Relaxed surfaces of HfS2Cl2 (P-1)

Miller indices refer to the conventional cell with roughly a = 6.3 Å, b = 6.6 Å, c = 6.8 Å, alpha = 89.4°, beta = 67.5°, gamma = 118.3°. A slab's termination, or an adsorbate's site, needn't be the most stable one. Unless it was free, the lattice is the bulk crystal's, which may come from another functional.

A (001) slab (12 Cl, 6 Hf and 12 S atoms), relaxed in r2SCAN+rVV10:
30
Lattice="6.2919 0 0 -3.1348 5.8481 0 0 0 31.1955" pbc="T T F"
S 2.502 1.422 7.325
Cl -1.659 3.908 7.826
Cl 1.485 4.79 7.826
S 0.832 1.428 8.546
Hf 2.636 3.1 9.311
Hf -0.511 5.598 9.315
S 4.427 1.422 10.086
Cl 0.639 3.906 10.797
Cl -2.515 4.793 10.797
S 2.753 1.429 11.301
S -1.175 2.843 13.61
Cl 0.937 0.371 14.116
Cl 0.958 5.329 14.114
S 3.44 2.853 14.821
Hf 5.229 1.176 15.602
Hf -1.045 4.524 15.594
S 0.744 2.847 16.374
Cl 3.226 0.371 17.081
Cl 3.247 5.329 17.08
S -0.933 2.857 17.585
S 1.431 4.271 19.894
Cl 0.407 0.908 20.398
Cl 3.545 1.794 20.398
S -0.243 4.278 21.11
Hf 4.695 0.102 21.881
Hf 1.548 2.6 21.884
S 3.352 4.272 22.649
Cl 2.699 0.91 23.37
Cl -0.449 1.793 23.37
S 1.682 4.278 23.87

A (102) slab (16 Cl, 8 Hf and 16 S atoms), relaxed in r2SCAN+rVV10:
40
Lattice="6.6353 0 0 -0.6714 10.1636 0 0 0 28.3135" pbc="T T F"
Cl 0.742 9.094 6.886
S 3.087 5.963 7.338
S 3.873 7.876 7.509
Cl -0.142 5.698 8.099
Hf 1.498 7.583 8.508
Hf 4.474 6.424 9.536
Cl 4.276 3.816 9.646
Cl -0.475 8.354 9.945
S 2.877 8.193 10.627
S 2.191 6.233 10.652
S 0.12 1.517 10.777
S 0.9 3.431 10.884
Cl 3.546 1.276 11.589
Cl 5.439 5.863 11.814
Hf 5.207 3.267 11.945
Hf 1.511 1.982 12.932
Cl 0.611 9.545 13.094
Cl 3.173 3.971 13.273
S 5.815 1.825 13.998
S -0.023 3.731 14.094
S 3.089 7.266 14.22
S 3.886 9.172 14.316
Cl -0.107 7.025 15.04
Cl 2.455 1.452 15.219
Hf 1.555 9.015 15.382
Hf 4.494 7.73 16.368
Cl 4.263 5.133 16.5
Cl -0.48 9.721 16.724
S 2.166 7.565 17.43
S 2.946 9.479 17.536
S 0.189 2.803 17.687
S 0.875 4.764 17.662
Cl 3.541 2.642 18.369
Cl 5.425 7.18 18.668
Hf 5.227 4.572 18.778
Hf 1.568 3.414 19.805
Cl 3.208 5.298 20.214
S 5.828 3.121 20.804
S -0.021 5.034 20.975
Cl 2.324 1.903 21.428

A (-111) slab (16 Cl, 8 Hf and 16 S atoms), relaxed in r2SCAN+rVV10:
40
Lattice="6.6458 0 0 -1.1588 9.4267 0 0 0 28.797" pbc="T T F"
Cl 3.498 0.521 7.41
S 0.156 1.225 7.405
Cl 1.192 6.72 7.718
S 4.658 7.714 8.488
Hf 0.389 8.766 8.55
S 0.833 1.756 9.296
Hf 5.201 0.613 9.389
Cl 4.221 2.95 9.469
S 5.419 8.05 10.387
Cl 2.015 8.899 10.479
Cl -0.149 4.749 11.029
S 3.034 5.582 11.1
Cl 5.442 1.291 11.921
Hf 4.462 3.619 12.006
S 2.135 2.51 12.08
S 3.831 5.927 12.979
Hf 1.508 4.817 13.06
Cl 0.553 7.161 13.197
S 2.927 2.841 13.961
Cl 6.116 3.707 14.048
Cl 2.851 8.916 14.749
S 0.553 0.355 14.836
Cl 1.768 5.462 15.6
Hf 0.813 7.806 15.736
S 5.136 6.697 15.818
S 1.345 0.687 16.717
Hf 4.505 9.005 16.791
Cl 4.684 1.906 16.876
S -0.713 7.041 17.697
Cl 2.47 7.874 17.768
Cl 0.306 3.724 18.318
S 3.547 4.573 18.41
Cl 5.904 0.247 19.328
Hf 4.924 2.584 19.408
S 2.647 1.441 19.501
Hf 1.932 3.857 20.247
S 4.309 4.909 20.309
Cl 1.129 5.903 21.079
S 3.324 1.972 21.392
Cl -0.018 2.675 21.387

A (001) slab (16 Cl, 8 Hf and 16 S atoms), relaxed in r2SCAN+rVV10 with the first 14 atoms held:
40
Lattice="6.2919 0 0 -3.1348 5.8481 0 0 0 37.3222" pbc="T T F"
S 3.443 2.854 14.83
Hf 5.228 1.178 15.603
Hf -1.044 4.522 15.592
S 0.741 2.846 16.366
Cl 3.232 0.371 17.07
Cl 3.259 5.33 17.07
S -0.928 2.861 17.569
S 1.439 4.265 19.753
Cl 0.414 0.906 20.252
Cl 3.543 1.795 20.252
S -0.23 4.28 20.957
Hf 4.71 0.099 21.719
Hf 1.555 2.603 21.73
S 3.36 4.271 22.492
S 2.504 1.428 7.331
Cl -1.657 3.913 7.831
Cl 1.487 4.795 7.831
S 0.834 1.433 8.552
Hf 2.638 3.105 9.316
Hf -0.509 5.603 9.32
S 4.429 1.427 10.09
Cl 0.641 3.911 10.803
Cl -2.513 4.798 10.802
S 2.756 1.434 11.307
S -1.18 2.842 13.609
Cl 0.937 0.371 14.114
Cl 0.96 5.33 14.112
Cl 2.709 0.906 23.208
Cl -0.449 1.795 23.21
S 1.691 4.284 23.713
S -2.245 5.691 26.015
Cl 3.024 2.328 26.52
Cl -0.13 3.214 26.52
S 2.374 5.698 27.232
Hf 1.02 1.523 28.002
Hf -2.128 4.02 28.006
S -0.323 5.692 28.771
Cl -0.976 2.33 29.491
Cl 2.168 3.212 29.491
S -1.993 5.698 29.992
